Relaxed crystal structures

Al3Si3O3N5 (P-6), relaxed in r2SCAN:
{"group": "P-6", "cell": {"a": 7.789, "c": 2.941}, "sites": [["Al", "3j", 0.1776, 0.7693, 0], ["N", "3j", 0.3294, 0.0443, 0], ["N", "1c", "1/3", "2/3", 0], ["Si", "3k", 0.824, 0.2342, 0.5], ["O", "3k", 0.6752, 0.9838, 0.5], ["N", "1f", "2/3", "1/3", 0.5]]}

Si2BON3 (R32), relaxed in r2SCAN:
{"group": "R32", "cell": {"a": 4.694, "c": 13.166}, "sites": [["B", "3a", 0, 0, 0], ["N", "9d", 0.3092, 0, 0], ["Si", "6c", 0, 0, 0.3773], ["O", "3b", 0, 0, 0.5]]}

Si2BON3 (R-3c), relaxed in r2SCAN:
{"group": "R-3c", "cell": {"a": 4.694, "c": 26.353}, "sites": [["B", "6a", 0, 0, 0.25], ["N", "18e", 0.3092, 0, 0.25], ["Si", "12c", 0, 0, 0.0613], ["O", "6b", 0, 0, 0]]}

Si2B2ON4 (C2), relaxed in r2SCAN:
{"group": "C2", "cell": {"a": 9.072, "b": 4.57, "c": 5.345, "beta": 104.8}, "sites": [["Si", "4c", 0.1834, 0, 0.0952], ["B", "4c", 0.2442, 0.5013, 0.3822], ["O", "2a", 0, 0.9697, 0], ["N", "4c", 0.2357, 0.3593, 0.1366], ["N", "4c", 0.2454, 0.8215, 0.3893]]}

Si2BON3 (P-62c), relaxed in r2SCAN:
{"group": "P-62c", "cell": {"a": 4.695, "c": 8.776}, "sites": [["B", "2a", 0, 0, 0], ["N", "6g", 0.3092, 0, 0], ["Si", "4f", "1/3", "2/3", 0.066], ["O", "2c", "1/3", "2/3", 0.25]]}

Si2BON3 (Pmn21), relaxed in r2SCAN:
{"group": "Pmn2_1", "cell": {"a": 9.344, "b": 8.013, "c": 4.669}, "sites": [["Si", "4b", 0.1693, 0.4333, 0.2815], ["Si", "4b", 0.1687, 0.2328, 0.7726], ["B", "4b", 0.2339, 0.0788, 0.274], ["N", "4b", 0.2214, 0.4199, 0.6305], ["N", "4b", 0.2002, 0.2366, 0.1338], ["N", "4b", 0.243, 0.0667, 0.5914], ["O", "2a", 0, 0.4815, 0.2399], ["O", "2a", 0, 0.2167, 0.7043]]}

Si2BON3 (P61), relaxed in r2SCAN:
{"group": "P6_1", "cell": {"a": 7.634, "c": 8.243}, "sites": [["B", "6a", 0.1318, 0.8225, 0], ["Si", "6a", 0.2248, 0.3982, 0.0019], ["Si", "6a", 0.5949, 0.8114, 0.9903], ["N", "6a", 0.2972, 0.0298, 0.0086], ["N", "6a", 0.9672, 0.3022, -0.0077], ["N", "6a", 0.7167, 0.6726, 0.985], ["O", "6a", 0.3525, 0.6472, 0.0098]]}
